Relaxed surfaces of HfSiS (P4/nmm)

Miller indices refer to the conventional cell with roughly a = 3.5 Å, c = 8.1 Å. A slab's termination, or an adsorbate's site, needn't be the most stable one. Unless it was free, the lattice is the bulk crystal's, which may come from another functional.

A (001) slab (4 Hf, 4 S and 4 Si atoms), relaxed in r2SCAN:
12
Lattice="3.5245 0 0 0 3.5245 0 0 0 29.118" pbc="T T F"
S 2.643 2.643 7.426
Hf 0.881 0.881 8.423
Si 2.643 0.881 10.549
Si 0.881 2.643 10.549
Hf 2.643 2.643 12.702
S 0.881 0.881 13.589
S 2.643 2.643 15.529
Hf 0.881 0.881 16.416
Si 2.643 0.881 18.569
Si 0.881 2.643 18.569
Hf 2.643 2.643 20.695
S 0.881 0.881 21.692

A (111) slab (10 Hf, 10 S and 10 Si atoms), relaxed in r2SCAN:
30
Lattice="4.9844 0 0 2.4922 8.4121 0 0 0 25.6289" pbc="T T F"
S 2.492 2.488 7.626
Hf 4.984 1.718 7.83
Si 3.749 7.69 7.994
Si 6.22 7.69 7.994
S 4.984 4.411 8.257
Hf 2.492 5.203 8.647
Hf 2.492 0.973 9.921
S 4.984 1.818 10.256
Si 3.74 6.953 10.379
Si 6.229 6.953 10.379
S 2.492 3.673 10.704
Hf 4.984 4.503 10.951
Hf 4.984 0.199 12.295
S 2.492 1.066 12.527
Si 3.741 6.197 12.814
Si 6.228 6.197 12.814
S 4.984 2.916 13.101
Hf 2.492 3.783 13.334
Hf 4.984 7.891 14.677
S 4.984 0.309 14.925
Si 3.74 5.441 15.25
Si 6.229 5.441 15.25
S 2.492 2.164 15.373
Hf 4.984 3.009 15.708
Hf 2.492 7.191 16.982
S 4.984 7.983 17.372
Si 3.749 4.704 17.635
Si 6.22 4.704 17.635
Hf 2.492 2.264 17.799
S 4.984 1.494 18.003

A (101) slab (10 Hf, 10 S and 10 Si atoms), relaxed in r2SCAN:
30
Lattice="3.5245 0 0 0 8.7735 0 0 0 30.308" pbc="T T F"
S 2.643 1.794 7.479
Si 2.643 6.842 7.76
Hf 0.881 0.313 8.672
Hf 2.643 4.238 8.74
Si 0.881 6.323 9.361
S 0.881 2.793 9.956
S 2.643 0.304 10.67
Si 2.643 5.592 11.104
Hf 2.643 2.901 11.89
Hf 0.881 7.57 11.947
Si 0.881 4.899 12.711
S 0.881 1.372 13.129
S 2.643 7.67 13.941
Si 2.643 4.169 14.358
Hf 2.643 1.48 15.113
Hf 0.881 6.156 15.195
Si 0.881 3.467 15.95
S 0.881 8.74 16.367
S 2.643 6.264 17.179
Si 2.643 2.736 17.597
Hf 2.643 0.066 18.36
Hf 0.881 4.735 18.418
Si 0.881 2.044 19.204
S 0.881 7.332 19.638
S 2.643 4.843 20.352
Si 2.643 1.313 20.947
Hf 0.881 3.398 21.568
Hf 2.643 7.323 21.636
Si 0.881 0.794 22.547
S 0.881 5.842 22.829

A (212) slab (14 Hf, 14 S and 14 Si atoms), relaxed in r2SCAN:
42
Lattice="7.8811 0 0 1.5762 8.6307 0 0 0 25.2501" pbc="T T F"
S 8.341 7.08 7.475
Si 7.589 2.016 7.775
Hf 2.618 8.142 8.227
Si 1.972 2.144 8.596
Hf 8.403 4.543 8.639
S 5.1 7.701 8.817
S 2.841 5.543 8.923
Si 4.319 2.456 9.211
Hf 5.881 0.144 9.34
Si 6.692 2.765 9.946
Hf 5.078 5.065 10.056
S 7.47 6.148 10.402
S 1.914 8.26 10.535
Si 1.179 3.01 10.786
Hf 2.777 0.703 10.861
Si 3.554 3.291 11.498
Hf 1.97 5.621 11.468
S 5.141 0.186 11.864
S 4.331 6.732 11.888
Si 5.896 3.595 12.244
Hf 7.467 1.331 12.342
Hf 6.719 6.153 12.908
Si 8.29 3.89 13.006
S 1.974 0.752 13.362
S 9.045 7.298 13.386
Hf 4.335 1.864 13.782
Si 2.751 4.194 13.752
Hf 3.528 6.781 14.389
Si 5.126 4.475 14.464
S 5.967 7.855 14.715
S 6.716 1.336 14.848
Hf 1.227 2.42 15.194
Si 7.493 4.719 15.304
Hf 8.305 7.34 15.911
Si 1.986 5.029 16.039
S 3.464 1.942 16.327
S 2.781 8.414 16.433
Hf 5.783 2.942 16.611
Si 4.333 5.34 16.654
Hf 5.263 7.973 17.023
Si 6.597 5.468 17.475
S 5.845 0.404 17.775

A (100) slab (8 Hf, 8 S and 8 Si atoms), relaxed in r2SCAN:
24
Lattice="3.5245 0 0 0 8.0344 0 0 0 27.3358" pbc="T T F"
S 0.881 3.12 7.39
Si 2.643 7.771 7.424
Hf 0.881 5.686 7.798
Hf 2.643 2.188 9.078
Si 0.881 7.994 9.12
S 2.643 4.911 9.428
S 0.881 2.983 10.99
Si 2.643 8.024 10.984
Hf 0.881 5.857 11.096
Hf 2.643 2.151 12.747
Si 0.881 0 12.757
S 2.643 4.979 12.831
S 0.881 3.056 14.505
Si 2.643 0 14.579
Hf 0.881 5.884 14.589
Hf 2.643 2.177 16.24
S 2.643 5.051 16.346
Si 0.881 0.01 16.351
S 0.881 3.124 17.907
Si 2.643 0.041 18.216
Hf 0.881 5.846 18.258
Hf 2.643 2.349 19.538
Si 0.881 0.263 19.912
S 2.643 4.914 19.946
